Relaxed structures from a DFT study of CH2C(O)CHC(CH)O adsorbed on Rh(211)

They can include metastable forms and reference structures, such as a clean host or a free molecule. Learned potentials proposed many of the starting structures, and made any amorphous part.

A slab (C5H4O2Rh72), relaxed in rev-vdW-DF2 with the first 36 atoms held:
83
Lattice="10.4379 0 0 -2.0876 10.227 0 0 0 25" pbc="T T F"
Rh 9.394 0.852 6
Rh 7.307 2.557 6
Rh 5.219 4.261 6
Rh 3.131 5.966 6
Rh 1.044 7.67 6
Rh -1.044 9.375 6
Rh 3.479 0 6.778
Rh 1.392 1.704 6.778
Rh -0.696 3.409 6.778
Rh 7.654 5.114 6.778
Rh 5.567 6.818 6.778
Rh 3.479 8.523 6.778
Rh 5.915 0.852 7.556
Rh 3.827 2.557 7.556
Rh 1.74 4.261 7.556
Rh -0.348 5.966 7.556
Rh 8.002 7.67 7.556
Rh 5.915 9.375 7.556
Rh 0 0 8.334
Rh 8.35 1.704 8.334
Rh 6.263 3.409 8.334
Rh 4.175 5.114 8.334
Rh 2.088 6.818 8.334
Rh 0 8.523 8.334
Rh 2.436 0.852 9.112
Rh 0.348 2.557 9.112
Rh 8.698 4.261 9.112
Rh 6.611 5.966 9.112
Rh 4.523 7.67 9.112
Rh 2.436 9.375 9.112
Rh 6.959 0 9.89
Rh 4.871 1.704 9.89
Rh 2.783 3.409 9.89
Rh 0.696 5.114 9.89
Rh -1.392 6.818 9.89
Rh 6.959 8.523 9.89
Rh 7.302 2.55 10.647
Rh 3.126 5.951 10.649
Rh 1.035 7.662 10.64
Rh 9.388 0.841 10.655
Rh 5.204 4.251 10.656
Rh -1.058 9.363 10.651
Rh 1.377 1.679 11.408
Rh 9.728 3.39 11.395
Rh 7.637 5.091 11.394
Rh 5.526 6.789 11.432
Rh 3.46 8.498 11.427
Rh 1.386 10.197 11.419
Rh 5.929 0.839 12.192
Rh 3.837 2.544 12.17
Rh 1.734 4.261 12.169
Rh -0.345 5.961 12.18
Rh 7.987 7.673 12.173
Rh 5.895 9.375 12.199
Rh 2.058 6.819 12.948
Rh 10.434 0.012 13.027
Rh 8.344 1.708 13.032
Rh 6.276 3.406 13.019
Rh -0.012 8.515 13.017
Rh 4.196 5.124 13.172
Rh 2.409 0.83 13.698
Rh 0.326 2.56 13.709
Rh 8.716 4.26 13.699
Rh 6.651 5.948 13.698
Rh 4.523 7.671 13.78
Rh 2.387 9.379 13.795
Rh 4.824 1.704 14.405
Rh 2.745 3.353 14.412
Rh 9.019 6.791 14.41
Rh 7 8.486 14.416
Rh 6.965 0.005 14.456
Rh 0.683 5.107 14.466
C 3.845 4.872 15.189
H 4.768 4.624 15.741
C 3.159 6.083 15.66
O 1.889 6.099 15.846
C 3.981 7.282 15.846
C 2.09 9.028 15.89
H 1.339 8.244 16.008
C 3.474 8.645 16.039
H 4.969 7.105 16.287
O 4.37 9.567 16.326
H 1.846 9.981 16.372

A slab (C5H4O2Rh72), relaxed in rev-vdW-DF2 with the first 36 atoms held:
83
Lattice="10.4379 0 0 -2.0876 10.227 0 0 0 25" pbc="T T F"
Rh 9.394 0.852 6
Rh 7.307 2.557 6
Rh 5.219 4.261 6
Rh 3.131 5.966 6
Rh 1.044 7.67 6
Rh -1.044 9.375 6
Rh 3.479 0 6.778
Rh 1.392 1.704 6.778
Rh -0.696 3.409 6.778
Rh 7.654 5.114 6.778
Rh 5.567 6.818 6.778
Rh 3.479 8.523 6.778
Rh 5.915 0.852 7.556
Rh 3.827 2.557 7.556
Rh 1.74 4.261 7.556
Rh -0.348 5.966 7.556
Rh 8.002 7.67 7.556
Rh 5.915 9.375 7.556
Rh 0 0 8.334
Rh 8.35 1.704 8.334
Rh 6.263 3.409 8.334
Rh 4.175 5.114 8.334
Rh 2.088 6.818 8.334
Rh 0 8.523 8.334
Rh 2.436 0.852 9.112
Rh 0.348 2.557 9.112
Rh 8.698 4.261 9.112
Rh 6.611 5.966 9.112
Rh 4.523 7.67 9.112
Rh 2.436 9.375 9.112
Rh 6.959 0 9.89
Rh 4.871 1.704 9.89
Rh 2.783 3.409 9.89
Rh 0.696 5.114 9.89
Rh -1.392 6.818 9.89
Rh 6.959 8.523 9.89
Rh 7.309 2.554 10.643
Rh 5.215 4.246 10.639
Rh 9.383 0.845 10.658
Rh 3.118 5.954 10.657
Rh 1.034 7.653 10.651
Rh -1.06 9.361 10.65
Rh 1.375 1.683 11.399
Rh 9.73 3.391 11.396
Rh 7.64 5.095 11.396
Rh 5.541 6.8 11.41
Rh 3.46 8.498 11.41
Rh 1.38 10.198 11.402
Rh 5.921 0.844 12.174
Rh 3.827 2.551 12.176
Rh 1.737 4.27 12.187
Rh -0.348 5.96 12.196
Rh 7.981 7.681 12.2
Rh 5.903 9.372 12.198
Rh 10.413 0.001 13.041
Rh 8.339 1.696 13.037
Rh 6.265 3.392 13.025
Rh 4.196 5.086 12.988
Rh -0.053 8.552 12.98
Rh 2.067 6.842 13.124
Rh 2.405 0.863 13.696
Rh 0.336 2.55 13.7
Rh 8.714 4.234 13.702
Rh 6.638 5.912 13.679
Rh 4.558 7.629 13.743
Rh 2.394 9.394 13.768
Rh 4.82 1.679 14.408
Rh 2.773 3.361 14.418
Rh 9.019 6.751 14.419
Rh 0.69 5.069 14.503
Rh 6.973 8.47 14.481
Rh 4.801 10.221 14.472
C 1.814 7.905 14.962
H 0.8 7.948 15.407
C 2.656 6.882 15.577
C 4.108 7.019 15.75
O 2.083 5.764 15.948
H 4.604 6.08 16.024
C 4.88 8.206 16.153
O 6.179 8.023 16.311
C 4.342 9.521 16.425
H 3.278 9.583 16.667
H 4.997 10.136 17.055

A slab (C5H4O2Rh72), relaxed in rev-vdW-DF2 with the first 36 atoms held:
83
Lattice="10.4379 0 0 -2.0876 10.227 0 0 0 25" pbc="T T F"
Rh 9.394 0.852 6
Rh 7.307 2.557 6
Rh 5.219 4.261 6
Rh 3.131 5.966 6
Rh 1.044 7.67 6
Rh -1.044 9.375 6
Rh 3.479 0 6.778
Rh 1.392 1.704 6.778
Rh -0.696 3.409 6.778
Rh 7.654 5.114 6.778
Rh 5.567 6.818 6.778
Rh 3.479 8.523 6.778
Rh 5.915 0.852 7.556
Rh 3.827 2.557 7.556
Rh 1.74 4.261 7.556
Rh -0.348 5.966 7.556
Rh 8.002 7.67 7.556
Rh 5.915 9.375 7.556
Rh 0 0 8.334
Rh 8.35 1.704 8.334
Rh 6.263 3.409 8.334
Rh 4.175 5.114 8.334
Rh 2.088 6.818 8.334
Rh 0 8.523 8.334
Rh 2.436 0.852 9.112
Rh 0.348 2.557 9.112
Rh 8.698 4.261 9.112
Rh 6.611 5.966 9.112
Rh 4.523 7.67 9.112
Rh 2.436 9.375 9.112
Rh 6.959 0 9.89
Rh 4.871 1.704 9.89
Rh 2.783 3.409 9.89
Rh 0.696 5.114 9.89
Rh -1.392 6.818 9.89
Rh 6.959 8.523 9.89
Rh 5.211 4.253 10.644
Rh 1.041 7.653 10.65
Rh -1.056 9.36 10.638
Rh 9.378 0.843 10.655
Rh 7.298 2.549 10.655
Rh 3.119 5.957 10.659
Rh 1.374 1.678 11.39
Rh 9.722 3.388 11.406
Rh 7.636 5.098 11.395
Rh 5.537 6.805 11.432
Rh 1.385 10.189 11.417
Rh 3.455 8.483 11.451
Rh 5.899 0.835 12.182
Rh 3.837 2.553 12.166
Rh 1.74 4.248 12.162
Rh -0.359 5.968 12.168
Rh 8.003 7.673 12.189
Rh 5.899 9.368 12.19
Rh 8.347 1.706 13.03
Rh 6.264 3.415 13.029
Rh 4.186 5.098 13.006
Rh -0.014 8.54 12.959
Rh 8.343 10.224 13.019
Rh 2.106 6.803 13.146
Rh 2.414 0.86 13.684
Rh 0.335 2.503 13.702
Rh 8.658 4.262 13.71
Rh 6.653 5.969 13.701
Rh 4.566 7.675 13.785
Rh 2.403 9.405 13.815
Rh 4.821 1.742 14.41
Rh 2.741 3.352 14.401
Rh 0.62 5.006 14.381
Rh 6.983 8.51 14.424
Rh 6.958 0.064 14.454
Rh -1.358 6.835 14.484
C 1.789 6.426 15.154
H 2.691 6.085 15.681
C 1.22 7.674 15.652
O -0.05 7.802 15.838
O 4.178 7.578 15.852
C 2.092 8.822 15.899
C 3.548 8.707 16.064
H 1.606 9.657 16.415
C 4.322 9.868 16.462
H 5.856 0.469 16.922
H 5.273 9.631 16.956

A slab (C5H4O2Rh72), relaxed in rev-vdW-DF2 with the first 36 atoms held:
83
Lattice="10.4379 0 0 -2.0876 10.227 0 0 0 25" pbc="T T F"
Rh 9.394 0.852 6
Rh 7.307 2.557 6
Rh 5.219 4.261 6
Rh 3.131 5.966 6
Rh 1.044 7.67 6
Rh -1.044 9.375 6
Rh 3.479 0 6.778
Rh 1.392 1.704 6.778
Rh -0.696 3.409 6.778
Rh 7.654 5.114 6.778
Rh 5.567 6.818 6.778
Rh 3.479 8.523 6.778
Rh 5.915 0.852 7.556
Rh 3.827 2.557 7.556
Rh 1.74 4.261 7.556
Rh -0.348 5.966 7.556
Rh 8.002 7.67 7.556
Rh 5.915 9.375 7.556
Rh 0 0 8.334
Rh 8.35 1.704 8.334
Rh 6.263 3.409 8.334
Rh 4.175 5.114 8.334
Rh 2.088 6.818 8.334
Rh 0 8.523 8.334
Rh 2.436 0.852 9.112
Rh 0.348 2.557 9.112
Rh 8.698 4.261 9.112
Rh 6.611 5.966 9.112
Rh 4.523 7.67 9.112
Rh 2.436 9.375 9.112
Rh 6.959 0 9.89
Rh 4.871 1.704 9.89
Rh 2.783 3.409 9.89
Rh 0.696 5.114 9.89
Rh -1.392 6.818 9.89
Rh 6.959 8.523 9.89
Rh 5.211 4.244 10.64
Rh 3.116 5.958 10.645
Rh -1.057 9.363 10.649
Rh 9.383 0.842 10.662
Rh 7.298 2.535 10.655
Rh 1.036 7.655 10.655
Rh 1.373 1.689 11.397
Rh 9.727 3.389 11.403
Rh 7.639 5.099 11.392
Rh 5.541 6.802 11.409
Rh 3.46 8.481 11.435
Rh 1.371 10.205 11.395
Rh 5.913 0.841 12.179
Rh 3.817 2.56 12.191
Rh 1.739 4.265 12.173
Rh -0.355 5.971 12.177
Rh 7.982 7.693 12.195
Rh 5.903 9.371 12.204
Rh 8.352 1.697 13.038
Rh 6.265 3.395 13.023
Rh 4.194 5.087 12.953
Rh -0.008 8.534 13.017
Rh 8.343 10.222 13.034
Rh 2.112 6.85 13.164
Rh 2.411 0.874 13.7
Rh 0.349 2.548 13.712
Rh 8.68 4.234 13.703
Rh 6.653 5.915 13.674
Rh 2.382 9.417 13.683
Rh 4.583 7.614 13.81
Rh 4.826 1.684 14.411
Rh 0.657 5.11 14.427
Rh 9.028 6.766 14.406
Rh 2.775 3.41 14.467
Rh 6.997 8.506 14.479
Rh 4.766 10.21 14.473
C 1.961 6.516 15.181
C 3.239 5.997 15.693
H 1.528 7.364 15.738
C 4.496 6.737 15.812
O 3.351 4.731 15.94
H 5.314 6.031 16.016
C 4.927 8.096 16.141
O 6.235 8.208 16.337
C 4.129 9.296 16.307
H 3.05 9.156 16.428
H 4.567 10.011 17.017

A slab (C5H4O2Rh72), relaxed in rev-vdW-DF2 with the first 36 atoms held:
83
Lattice="10.4379 0 0 -2.0876 10.227 0 0 0 25" pbc="T T F"
Rh 9.394 0.852 6
Rh 7.307 2.557 6
Rh 5.219 4.261 6
Rh 3.131 5.966 6
Rh 1.044 7.67 6
Rh -1.044 9.375 6
Rh 3.479 0 6.778
Rh 1.392 1.704 6.778
Rh -0.696 3.409 6.778
Rh 7.654 5.114 6.778
Rh 5.567 6.818 6.778
Rh 3.479 8.523 6.778
Rh 5.915 0.852 7.556
Rh 3.827 2.557 7.556
Rh 1.74 4.261 7.556
Rh -0.348 5.966 7.556
Rh 8.002 7.67 7.556
Rh 5.915 9.375 7.556
Rh 0 0 8.334
Rh 8.35 1.704 8.334
Rh 6.263 3.409 8.334
Rh 4.175 5.114 8.334
Rh 2.088 6.818 8.334
Rh 0 8.523 8.334
Rh 2.436 0.852 9.112
Rh 0.348 2.557 9.112
Rh 8.698 4.261 9.112
Rh 6.611 5.966 9.112
Rh 4.523 7.67 9.112
Rh 2.436 9.375 9.112
Rh 6.959 0 9.89
Rh 4.871 1.704 9.89
Rh 2.783 3.409 9.89
Rh 0.696 5.114 9.89
Rh -1.392 6.818 9.89
Rh 6.959 8.523 9.89
Rh 5.222 4.247 10.64
Rh 3.113 5.951 10.644
Rh 1.03 7.66 10.649
Rh -1.049 9.368 10.644
Rh 9.379 0.841 10.659
Rh 7.301 2.539 10.655
Rh 1.369 1.683 11.396
Rh 9.707 3.377 11.434
Rh 7.639 5.088 11.435
Rh 5.554 6.788 11.411
Rh 3.459 8.493 11.404
Rh 1.371 10.206 11.4
Rh 5.904 0.845 12.164
Rh 3.825 2.56 12.167
Rh 1.744 4.247 12.197
Rh -0.359 5.951 12.18
Rh 7.99 7.657 12.178
Rh 5.917 9.367 12.167
Rh 6.254 3.412 12.987
Rh 4.158 5.113 12.963
Rh 2.08 6.824 13.02
Rh -0.011 8.527 13.027
Rh -2.081 10.226 13.026
Rh 8.372 1.711 13.165
Rh 2.429 0.861 13.696
Rh 0.402 2.564 13.717
Rh 4.504 7.657 13.697
Rh 2.413 9.347 13.703
Rh 8.718 4.291 13.767
Rh 6.545 5.963 13.815
Rh 4.85 1.661 14.405
Rh 0.699 5.129 14.418
Rh 9.037 6.835 14.418
Rh 6.936 8.495 14.408
Rh 4.82 10.181 14.411
Rh 2.82 3.415 14.48
C 7.967 1.482 15.189
C 7.379 2.778 15.556
O 8.187 3.768 15.737
H 8.879 1.236 15.761
C 5.926 2.921 15.758
C 5.26 4.237 15.863
C 5.95 5.513 15.857
O 3.971 4.234 15.983
H 5.283 6.32 16.188
H 6.927 5.502 16.348
H 5.509 2.184 16.485
